Relaxed structures from a DFT study of Ru(C6H6)(chd) adsorbed on Ru(0001) precovered with 1.3 C6H6 per nm²

They can include metastable forms and reference structures, such as a clean host or a free molecule. Learned potentials proposed many of the starting structures, and made any amorphous part.

A slab (C24H26Ru101), relaxed in rev-vdW-DF2 with the first 50 atoms held:
151
Lattice="13.5531 0 0 -6.7765 11.7373 0 0 0 30" pbc="T T F"
Ru 0 1.565 6
Ru 2.711 1.565 6
Ru 5.421 1.565 6
Ru 8.132 1.565 6
Ru 10.842 1.565 6
Ru -1.355 3.912 6
Ru 1.355 3.912 6
Ru 4.066 3.912 6
Ru 6.777 3.912 6
Ru 9.487 3.912 6
Ru -2.711 6.26 6
Ru 0 6.26 6
Ru 2.711 6.26 6
Ru 5.421 6.26 6
Ru 8.132 6.26 6
Ru -4.066 8.607 6
Ru -1.355 8.607 6
Ru 1.355 8.607 6
Ru 4.066 8.607 6
Ru 6.776 8.607 6
Ru -5.421 10.955 6
Ru -2.711 10.955 6
Ru 0 10.955 6
Ru 2.711 10.955 6
Ru 5.421 10.955 6
Ru 1.355 0.782 8.138
Ru 4.066 0.782 8.138
Ru 6.777 0.782 8.138
Ru 9.487 0.782 8.138
Ru 12.198 0.782 8.138
Ru 0 3.13 8.138
Ru 2.711 3.13 8.138
Ru 5.421 3.13 8.138
Ru 8.132 3.13 8.138
Ru 10.843 3.13 8.138
Ru -1.355 5.477 8.138
Ru 1.355 5.477 8.138
Ru 4.066 5.477 8.138
Ru 6.777 5.477 8.138
Ru 9.487 5.477 8.138
Ru -2.711 7.825 8.138
Ru 0 7.825 8.138
Ru 2.711 7.825 8.138
Ru 5.421 7.825 8.138
Ru 8.132 7.825 8.138
Ru -4.066 10.172 8.138
Ru -1.355 10.172 8.138
Ru 1.355 10.172 8.138
Ru 4.066 10.172 8.138
Ru 6.777 10.172 8.138
Ru 0.004 1.567 10.276
Ru 2.709 1.568 10.279
Ru 5.42 1.568 10.274
Ru 8.135 1.562 10.264
Ru 10.84 1.562 10.278
Ru -1.354 3.914 10.278
Ru 1.361 3.913 10.258
Ru 4.06 3.913 10.265
Ru 6.778 3.912 10.276
Ru 9.483 3.912 10.282
Ru -2.717 6.262 10.272
Ru -0.002 6.26 10.278
Ru 2.712 6.258 10.263
Ru 5.423 6.26 10.274
Ru 8.139 6.265 10.272
Ru -4.071 8.598 10.265
Ru -1.353 8.615 10.286
Ru 1.358 8.605 10.282
Ru 4.062 8.606 10.283
Ru 6.779 8.607 10.281
Ru -5.421 10.952 10.275
Ru -2.707 10.951 10.281
Ru 0.001 10.956 10.263
Ru 2.71 10.96 10.258
Ru 5.418 10.956 10.276
Ru 1.351 0.744 12.33
Ru 4.043 0.758 12.315
Ru 12.236 0.793 12.331
Ru -0.023 3.115 12.322
Ru 5.43 3.141 12.31
Ru 8.113 3.131 12.315
Ru 10.881 3.12 12.316
Ru -1.352 5.46 12.308
Ru 6.78 5.456 12.306
Ru 0.003 7.823 12.306
Ru 2.726 7.822 12.32
Ru 5.411 7.856 12.316
Ru -4.065 10.202 12.317
Ru -1.358 10.186 12.32
Ru 4.092 10.156 12.32
Ru 6.747 10.2 12.329
Ru 6.729 0.807 12.441
Ru 9.538 0.805 12.43
Ru 2.712 3.076 12.431
Ru 9.494 5.434 12.441
Ru 1.311 5.506 12.443
Ru 4.116 5.504 12.441
Ru -2.671 7.841 12.407
Ru 8.092 7.847 12.423
Ru 1.356 10.122 12.433
C 6.694 0.014 14.528
C 9.59 0.016 14.517
C 7.41 1.256 14.525
C 8.873 1.257 14.517
C 1.996 3.429 14.519
C 3.429 3.425 14.518
C 1.268 4.698 14.525
C 4.163 4.691 14.526
C 1.987 5.937 14.528
C 3.45 5.934 14.53
C 0.65 10.485 14.525
C 2.083 10.487 14.52
C -3.324 5.813 14.564
C 8.766 5.803 14.571
C -2.608 7.101 14.604
C 8.03 7.08 14.601
C -4.809 8.356 14.574
C -3.345 8.362 14.599
H 5.68 0.004 14.937
H 10.61 0.007 14.91
H 6.911 2.139 14.933
H 9.377 2.141 14.918
H 3.941 2.545 14.917
H 1.476 2.551 14.909
H 0.252 4.684 14.929
H 5.178 4.678 14.934
H -2.784 4.923 14.89
H 8.242 4.905 14.903
H 1.491 6.822 14.938
H 3.951 6.816 14.936
H -1.557 7.099 14.897
H 6.982 7.066 14.905
H -5.336 9.267 14.864
H -2.831 9.287 14.867
H 0.137 9.61 14.934
H 2.605 9.613 14.918
Ru -4.049 7.089 16.338
H -1.658 6.485 17.71
H 7.135 6.6 17.809
C -2.731 6.524 17.934
C 8.218 6.589 17.989
H 10.617 4.4 18.144
H 8.306 4.457 18.245
C -3.283 7.831 18.171
C 8.841 7.867 18.198
H -2.686 8.746 18.209
H 8.294 8.811 18.256
C 10.276 5.31 18.663
C 8.736 5.358 18.713
H -2.849 5.258 19.683
H 8.376 5.36 19.759

A slab (C24H26Ru101), relaxed in rev-vdW-DF2 with the first 50 atoms held:
151
Lattice="13.5531 0 0 -6.7765 11.7373 0 0 0 30" pbc="T T F"
Ru 0 1.565 6
Ru 2.711 1.565 6
Ru 5.421 1.565 6
Ru 8.132 1.565 6
Ru 10.842 1.565 6
Ru -1.355 3.912 6
Ru 1.355 3.912 6
Ru 4.066 3.912 6
Ru 6.777 3.912 6
Ru 9.487 3.912 6
Ru -2.711 6.26 6
Ru 0 6.26 6
Ru 2.711 6.26 6
Ru 5.421 6.26 6
Ru 8.132 6.26 6
Ru -4.066 8.607 6
Ru -1.355 8.607 6
Ru 1.355 8.607 6
Ru 4.066 8.607 6
Ru 6.776 8.607 6
Ru -5.421 10.955 6
Ru -2.711 10.955 6
Ru 0 10.955 6
Ru 2.711 10.955 6
Ru 5.421 10.955 6
Ru 1.355 0.782 8.138
Ru 4.066 0.782 8.138
Ru 6.777 0.782 8.138
Ru 9.487 0.782 8.138
Ru 12.198 0.782 8.138
Ru 0 3.13 8.138
Ru 2.711 3.13 8.138
Ru 5.421 3.13 8.138
Ru 8.132 3.13 8.138
Ru 10.843 3.13 8.138
Ru -1.355 5.477 8.138
Ru 1.355 5.477 8.138
Ru 4.066 5.477 8.138
Ru 6.777 5.477 8.138
Ru 9.487 5.477 8.138
Ru -2.711 7.825 8.138
Ru 0 7.825 8.138
Ru 2.711 7.825 8.138
Ru 5.421 7.825 8.138
Ru 8.132 7.825 8.138
Ru -4.066 10.172 8.138
Ru -1.355 10.172 8.138
Ru 1.355 10.172 8.138
Ru 4.066 10.172 8.138
Ru 6.777 10.172 8.138
Ru -0.004 1.566 10.266
Ru 2.71 1.561 10.258
Ru 5.422 1.565 10.268
Ru 8.135 1.564 10.274
Ru 10.839 1.567 10.274
Ru -1.359 3.912 10.267
Ru 1.357 3.907 10.281
Ru 4.065 3.906 10.28
Ru 6.779 3.909 10.272
Ru 9.489 3.915 10.281
Ru -2.715 6.255 10.272
Ru 0.002 6.264 10.28
Ru 2.712 6.262 10.271
Ru 5.42 6.264 10.28
Ru 8.138 6.258 10.273
Ru -4.067 8.608 10.264
Ru -1.356 8.609 10.279
Ru 1.362 8.606 10.259
Ru 4.06 8.605 10.258
Ru 6.776 8.612 10.279
Ru -5.418 10.956 10.265
Ru -2.715 10.956 10.266
Ru -0.002 10.955 10.28
Ru 2.71 10.951 10.276
Ru 5.423 10.953 10.283
Ru 6.766 0.796 12.307
Ru 9.489 0.768 12.304
Ru 12.209 0.798 12.307
Ru 0.001 3.142 12.319
Ru 5.42 3.14 12.321
Ru 2.709 3.156 12.324
Ru 1.352 5.44 12.326
Ru 4.076 5.439 12.326
Ru -1.302 5.495 12.316
Ru 6.73 5.499 12.317
Ru -2.692 7.822 12.315
Ru -0.029 7.816 12.322
Ru 5.452 7.814 12.321
Ru 8.116 7.827 12.315
Ru -1.358 10.16 12.313
Ru 6.786 10.162 12.317
Ru 1.306 0.814 12.443
Ru 4.114 0.808 12.438
Ru 8.113 3.125 12.419
Ru 10.855 3.13 12.432
Ru 9.49 5.507 12.398
Ru 2.716 7.76 12.42
Ru -4.061 10.114 12.444
Ru 1.314 10.2 12.447
Ru 4.109 10.198 12.442
C 1.261 0.009 14.529
C 4.156 0.004 14.529
C 1.981 1.248 14.529
C 3.442 1.245 14.528
C 2.007 8.066 14.511
C 3.438 8.074 14.511
C 1.269 9.328 14.517
C 4.164 9.343 14.518
C -4.786 10.479 14.531
C -3.354 10.476 14.533
C 1.977 10.573 14.537
C 3.442 10.581 14.535
C 8.752 2.694 14.619
C 10.226 2.717 14.58
C 7.981 3.934 14.59
C 10.918 4.003 14.57
C 10.139 5.249 14.627
C 8.686 5.211 14.654
H 0.244 0.003 14.931
H 8.252 1.772 14.911
H 10.767 1.829 14.907
H 1.484 2.139 14.922
H 3.943 2.133 14.92
H 6.927 3.911 14.87
H -1.587 4.048 14.871
H 8.124 6.118 14.883
H -2.895 6.171 14.892
H 1.493 7.181 14.894
H 3.961 7.194 14.893
H 0.252 9.306 14.917
H 5.181 9.332 14.917
H -5.304 9.603 14.929
H -2.839 9.599 14.933
H -1.603 11.73 14.928
H 1.472 11.436 14.979
H 3.94 11.451 14.971
Ru 9.458 3.951 16.358
H 8.488 1.687 17.745
H -2.229 5.513 17.791
C 9.122 2.558 17.958
C 10.672 4.652 17.984
H -1.264 3.25 18.133
H 10.911 1.391 18.176
C 8.434 3.795 18.21
C 9.287 4.942 18.228
H 7.347 3.889 18.273
H 8.883 5.955 18.299
C 10.424 2.245 18.674
C 11.351 3.477 18.666
H 10.213 1.916 19.708
H -1.909 3.758 19.695

A slab (C24H26Ru101), relaxed in rev-vdW-DF2 with the first 50 atoms held:
151
Lattice="13.5531 0 0 -6.7765 11.7373 0 0 0 30" pbc="T T F"
Ru 0 1.565 6
Ru 2.711 1.565 6
Ru 5.421 1.565 6
Ru 8.132 1.565 6
Ru 10.842 1.565 6
Ru -1.355 3.912 6
Ru 1.355 3.912 6
Ru 4.066 3.912 6
Ru 6.777 3.912 6
Ru 9.487 3.912 6
Ru -2.711 6.26 6
Ru 0 6.26 6
Ru 2.711 6.26 6
Ru 5.421 6.26 6
Ru 8.132 6.26 6
Ru -4.066 8.607 6
Ru -1.355 8.607 6
Ru 1.355 8.607 6
Ru 4.066 8.607 6
Ru 6.776 8.607 6
Ru -5.421 10.955 6
Ru -2.711 10.955 6
Ru 0 10.955 6
Ru 2.711 10.955 6
Ru 5.421 10.955 6
Ru 1.355 0.782 8.138
Ru 4.066 0.782 8.138
Ru 6.777 0.782 8.138
Ru 9.487 0.782 8.138
Ru 12.198 0.782 8.138
Ru 0 3.13 8.138
Ru 2.711 3.13 8.138
Ru 5.421 3.13 8.138
Ru 8.132 3.13 8.138
Ru 10.843 3.13 8.138
Ru -1.355 5.477 8.138
Ru 1.355 5.477 8.138
Ru 4.066 5.477 8.138
Ru 6.777 5.477 8.138
Ru 9.487 5.477 8.138
Ru -2.711 7.825 8.138
Ru 0 7.825 8.138
Ru 2.711 7.825 8.138
Ru 5.421 7.825 8.138
Ru 8.132 7.825 8.138
Ru -4.066 10.172 8.138
Ru -1.355 10.172 8.138
Ru 1.355 10.172 8.138
Ru 4.066 10.172 8.138
Ru 6.777 10.172 8.138
Ru 0.002 1.568 10.281
Ru 2.711 1.566 10.273
Ru 5.419 1.568 10.281
Ru 8.136 1.563 10.262
Ru 10.839 1.559 10.265
Ru -1.356 3.913 10.276
Ru 1.362 3.91 10.26
Ru 4.061 3.912 10.259
Ru 6.776 3.916 10.275
Ru 9.486 3.912 10.265
Ru -2.717 6.262 10.273
Ru -0.002 6.259 10.277
Ru 2.71 6.254 10.28
Ru 5.422 6.259 10.28
Ru 8.14 6.263 10.273
Ru -4.066 8.599 10.267
Ru -1.354 8.61 10.271
Ru 1.359 8.606 10.267
Ru 4.062 8.61 10.271
Ru 6.773 8.61 10.269
Ru -5.418 10.949 10.279
Ru -2.71 10.948 10.28
Ru 0.003 10.952 10.266
Ru 2.71 10.958 10.282
Ru 5.419 10.956 10.262
Ru 1.353 0.745 12.326
Ru 4.077 0.744 12.325
Ru 6.742 0.801 12.316
Ru 12.24 0.794 12.32
Ru -0.031 3.12 12.322
Ru 5.451 3.116 12.321
Ru 8.116 3.131 12.313
Ru 10.857 3.123 12.314
Ru -1.35 5.46 12.306
Ru 6.779 5.46 12.309
Ru -0.011 7.839 12.306
Ru 2.709 7.822 12.308
Ru 5.432 7.841 12.306
Ru -4.067 10.201 12.321
Ru -1.348 10.185 12.323
Ru 6.779 10.182 12.318
Ru 9.479 0.813 12.427
Ru 2.717 3.064 12.422
Ru 9.492 5.428 12.437
Ru 1.31 5.502 12.447
Ru 4.11 5.506 12.445
Ru -2.669 7.846 12.424
Ru 8.09 7.846 12.418
Ru 1.34 10.153 12.447
Ru 4.095 10.17 12.438
C 8.701 0.477 14.539
C 10.125 0.572 14.546
C 2.026 3.361 14.515
C 3.457 3.392 14.512
C 1.27 4.612 14.519
C 4.163 4.673 14.523
C 1.957 5.868 14.537
C 3.422 5.899 14.533
C 4.158 11.096 14.535
C -3.33 5.781 14.567
C 8.761 5.784 14.568
C -2.605 7.064 14.607
C 8.034 7.065 14.608
C -4.79 8.328 14.624
C -3.328 8.333 14.588
C 2.069 9.721 14.552
C 3.529 9.813 14.559
C 1.274 10.909 14.552
H 8.117 1.333 14.888
H 10.593 1.488 14.916
H 1.526 2.47 14.902
H 3.994 2.519 14.89
H 0.251 4.574 14.917
H 5.179 4.676 14.926
H -2.798 4.882 14.881
H 8.229 4.886 14.885
H -1.554 7.054 14.902
H 6.983 7.054 14.902
H 1.621 8.807 14.947
H -5.312 9.248 14.892
H -2.808 9.248 14.876
H 0.253 10.86 14.939
H 5.189 11.178 14.891
H 1.438 6.725 14.973
H 3.904 6.783 14.958
H 4.09 8.971 14.97
Ru -4.061 7.037 16.344
H 7.165 6.238 17.728
H -1.647 6.674 17.773
C 8.236 6.346 17.942
C -2.724 6.584 17.965
H 8.584 4.234 18.095
H 10.885 4.446 18.146
C 8.701 7.679 18.207
C -3.429 7.811 18.218
H 8.045 8.55 18.276
H -2.945 8.788 18.3
C 8.874 5.152 18.631
C 10.408 5.299 18.655
H 8.47 5.05 19.655
H -2.764 5.287 19.693

A slab (C24H26Ru101), relaxed in rev-vdW-DF2 with the first 50 atoms held:
151
Lattice="13.5531 0 0 -6.7765 11.7373 0 0 0 30" pbc="T T F"
Ru 0 1.565 6
Ru 2.711 1.565 6
Ru 5.421 1.565 6
Ru 8.132 1.565 6
Ru 10.842 1.565 6
Ru -1.355 3.912 6
Ru 1.355 3.912 6
Ru 4.066 3.912 6
Ru 6.777 3.912 6
Ru 9.487 3.912 6
Ru -2.711 6.26 6
Ru 0 6.26 6
Ru 2.711 6.26 6
Ru 5.421 6.26 6
Ru 8.132 6.26 6
Ru -4.066 8.607 6
Ru -1.355 8.607 6
Ru 1.355 8.607 6
Ru 4.066 8.607 6
Ru 6.776 8.607 6
Ru -5.421 10.955 6
Ru -2.711 10.955 6
Ru 0 10.955 6
Ru 2.711 10.955 6
Ru 5.421 10.955 6
Ru 1.355 0.782 8.138
Ru 4.066 0.782 8.138
Ru 6.777 0.782 8.138
Ru 9.487 0.782 8.138
Ru 12.198 0.782 8.138
Ru 0 3.13 8.138
Ru 2.711 3.13 8.138
Ru 5.421 3.13 8.138
Ru 8.132 3.13 8.138
Ru 10.843 3.13 8.138
Ru -1.355 5.477 8.138
Ru 1.355 5.477 8.138
Ru 4.066 5.477 8.138
Ru 6.777 5.477 8.138
Ru 9.487 5.477 8.138
Ru -2.711 7.825 8.138
Ru 0 7.825 8.138
Ru 2.711 7.825 8.138
Ru 5.421 7.825 8.138
Ru 8.132 7.825 8.138
Ru -4.066 10.172 8.138
Ru -1.355 10.172 8.138
Ru 1.355 10.172 8.138
Ru 4.066 10.172 8.138
Ru 6.777 10.172 8.138
Ru 1.356 3.911 10.247
Ru 8.131 6.261 10.249
Ru 0.003 1.562 10.283
Ru 2.705 1.566 10.275
Ru 5.419 1.565 10.274
Ru 8.133 1.564 10.289
Ru 10.836 1.56 10.27
Ru -1.359 3.913 10.265
Ru 4.064 3.914 10.263
Ru 6.784 3.912 10.278
Ru 9.483 3.909 10.264
Ru -2.715 6.264 10.289
Ru -0.004 6.257 10.278
Ru 2.711 6.252 10.288
Ru 5.421 6.261 10.288
Ru -4.064 8.604 10.278
Ru -1.357 8.608 10.275
Ru 1.353 8.604 10.261
Ru 4.065 8.605 10.29
Ru 6.774 8.605 10.266
Ru -5.422 10.953 10.276
Ru -2.711 10.955 10.28
Ru -0.001 10.956 10.273
Ru 2.712 10.959 10.266
Ru 5.413 10.951 10.284
Ru 4.096 0.756 12.333
Ru 6.723 0.821 12.334
Ru 12.213 0.785 12.323
Ru 5.436 3.091 12.319
Ru 8.13 3.117 12.34
Ru 10.849 3.121 12.31
Ru -1.359 5.49 12.336
Ru 4.067 5.488 12.344
Ru -0.035 7.84 12.321
Ru 2.727 7.804 12.322
Ru 5.403 7.816 12.341
Ru -4.054 10.214 12.332
Ru -1.386 10.165 12.333
Ru 1.342 10.162 12.343
Ru 6.797 10.207 12.32
Ru 1.354 0.725 12.352
Ru 9.489 0.814 12.406
Ru -0.028 3.112 12.37
Ru 2.749 3.108 12.382
Ru 1.347 5.514 12.386
Ru 6.748 5.455 12.375
Ru 9.519 5.453 12.377
Ru -2.656 7.852 12.357
Ru 8.134 7.869 12.382
Ru 4.095 10.152 12.399
C 8.429 0.051 14.521
C 1.368 2.504 14.469
C 0.13 3.244 14.516
C 2.642 3.172 14.533
C 2.668 4.613 14.462
C 0.19 4.69 14.466
C 8.163 4.857 14.466
C 1.448 5.384 14.536
C 6.892 5.538 14.525
C 9.406 5.587 14.523
C 6.881 6.98 14.466
C 9.359 7.03 14.46
C 8.107 7.738 14.532
C 2.884 9.609 14.517
C 1.61 10.327 14.548
C 4.159 10.315 14.649
H 7.497 0.594 14.721
C 9.695 0.774 14.656
H 1.34 1.44 14.745
H 3.601 5.122 14.744
H -3.284 7.582 14.736
H 2.874 8.529 14.713
H 8.175 3.797 14.755
H -0.71 5.25 14.756
H 5.948 7.487 14.752
H 0.689 9.81 14.831
C 10.902 0.005 14.919
H 3.503 2.637 14.939
H 8.091 8.752 14.939
H 9.671 1.82 14.968
H -0.752 2.775 14.958
H 6.036 5.013 14.956
H 10.284 5.104 14.959
H 1.478 6.392 14.957
H 5.043 9.754 14.957
H 11.846 0.529 15.108
Ru 2.78 10.99 16.394
H 7.944 1.101 17.783
H 3.44 8.638 17.817
C 8.465 0.159 17.993
C 2.935 9.592 18.009
C 9.88 0.251 18.231
H 0.983 8.719 18.191
C 3.784 10.729 18.24
H -0.116 10.753 18.194
H 10.43 1.194 18.277
H 4.874 10.671 18.292
C 1.589 9.482 18.704
C 0.858 10.841 18.701
H 1.734 9.114 19.738
H 0.638 11.173 19.733

A slab (C24H26Ru101), relaxed in rev-vdW-DF2 with the first 50 atoms held:
151
Lattice="13.5531 0 0 -6.7765 11.7373 0 0 0 30" pbc="T T F"
Ru 0 1.565 6
Ru 2.711 1.565 6
Ru 5.421 1.565 6
Ru 8.132 1.565 6
Ru 10.842 1.565 6
Ru -1.355 3.912 6
Ru 1.355 3.912 6
Ru 4.066 3.912 6
Ru 6.777 3.912 6
Ru 9.487 3.912 6
Ru -2.711 6.26 6
Ru 0 6.26 6
Ru 2.711 6.26 6
Ru 5.421 6.26 6
Ru 8.132 6.26 6
Ru -4.066 8.607 6
Ru -1.355 8.607 6
Ru 1.355 8.607 6
Ru 4.066 8.607 6
Ru 6.776 8.607 6
Ru -5.421 10.955 6
Ru -2.711 10.955 6
Ru 0 10.955 6
Ru 2.711 10.955 6
Ru 5.421 10.955 6
Ru 1.355 0.782 8.138
Ru 4.066 0.782 8.138
Ru 6.777 0.782 8.138
Ru 9.487 0.782 8.138
Ru 12.198 0.782 8.138
Ru 0 3.13 8.138
Ru 2.711 3.13 8.138
Ru 5.421 3.13 8.138
Ru 8.132 3.13 8.138
Ru 10.843 3.13 8.138
Ru -1.355 5.477 8.138
Ru 1.355 5.477 8.138
Ru 4.066 5.477 8.138
Ru 6.777 5.477 8.138
Ru 9.487 5.477 8.138
Ru -2.711 7.825 8.138
Ru 0 7.825 8.138
Ru 2.711 7.825 8.138
Ru 5.421 7.825 8.138
Ru 8.132 7.825 8.138
Ru -4.066 10.172 8.138
Ru -1.355 10.172 8.138
Ru 1.355 10.172 8.138
Ru 4.066 10.172 8.138
Ru 6.777 10.172 8.138
Ru -2.712 10.957 10.25
Ru 0.002 1.567 10.283
Ru 2.712 1.56 10.273
Ru 5.42 1.558 10.274
Ru 8.131 1.57 10.285
Ru 10.844 1.562 10.275
Ru -1.357 3.911 10.262
Ru 1.353 3.915 10.283
Ru 4.067 3.913 10.264
Ru 6.778 3.909 10.278
Ru 9.486 3.912 10.26
Ru -2.711 6.255 10.282
Ru 0 6.261 10.274
Ru 2.714 6.258 10.274
Ru 5.413 6.261 10.268
Ru 8.132 6.259 10.279
Ru -4.061 8.603 10.275
Ru -1.359 8.601 10.284
Ru 1.355 8.606 10.27
Ru 4.068 8.608 10.266
Ru 6.776 8.607 10.271
Ru 2.709 10.948 10.272
Ru 5.425 10.95 10.284
Ru -5.417 10.956 10.278
Ru 0 10.959 10.279
Ru 9.482 0.736 12.328
Ru 12.211 0.739 12.329
Ru 0.036 3.118 12.326
Ru 8.096 3.123 12.328
Ru 2.705 3.169 12.327
Ru 5.429 3.167 12.328
Ru 4.083 5.439 12.33
Ru 1.376 5.46 12.322
Ru 6.74 5.49 12.331
Ru -2.71 7.81 12.329
Ru 0.021 7.824 12.317
Ru 5.45 7.83 12.331
Ru 8.077 7.821 12.322
Ru 1.377 10.176 12.325
Ru 4.082 10.193 12.329
Ru 6.75 10.16 12.336
Ru 1.315 0.807 12.353
Ru 4.064 0.827 12.381
Ru 6.828 0.799 12.352
Ru 10.846 3.063 12.417
Ru -1.313 5.5 12.448
Ru 9.439 5.504 12.439
Ru 2.706 7.829 12.392
Ru -4.091 10.148 12.385
Ru -1.322 10.159 12.374
H 3.514 7.561 14.124
C 2.853 0.068 14.455
C 4.128 0.735 14.528
C 10.106 3.364 14.507
C 11.536 3.372 14.516
C -1.293 4.641 14.526
C 9.367 4.625 14.511
C -2.012 5.879 14.545
C 10.075 5.87 14.54
C -2.8 9.599 14.499
C -1.503 10.235 14.53
C -4.016 10.365 14.538
C -1.447 11.674 14.457
H 6.279 0.424 14.727
H 1.957 0.649 14.726
C 2.587 7.783 14.778
H -2.853 8.553 14.816
H 4.185 1.751 14.925
H 9.589 2.478 14.884
H 12.058 2.491 14.898
H -0.275 4.628 14.922
H 8.345 4.606 14.899
H 2.032 5.674 14.901
H -1.506 6.75 14.974
H 9.554 6.732 14.968
H -0.655 9.693 14.958
H -4.921 9.916 14.955
H 3.159 9.868 15.099
H 5.844 5.625 15.278
C 1.933 6.656 15.382
H 6.429 7.849 15.351
C 2.584 9.026 15.497
C 5.964 5.955 16.328
C 6.369 7.437 16.377
C 1.216 6.788 16.596
C 1.87 9.164 16.711
H 6.75 5.31 16.769
Ru 3.361 7.463 16.844
H 7.379 7.56 16.818
H 4.194 4.753 16.91
H 0.735 5.916 17.043
C 4.655 5.736 17.067
H 5.477 9.33 17.11
C 5.359 8.242 17.175
H 1.887 10.117 17.244
C 1.232 8.031 17.291
C 4.426 6.356 18.341
H 0.731 8.122 18.257
C 4.815 7.729 18.402
H 3.903 5.87 19.168
H 4.603 8.348 19.277
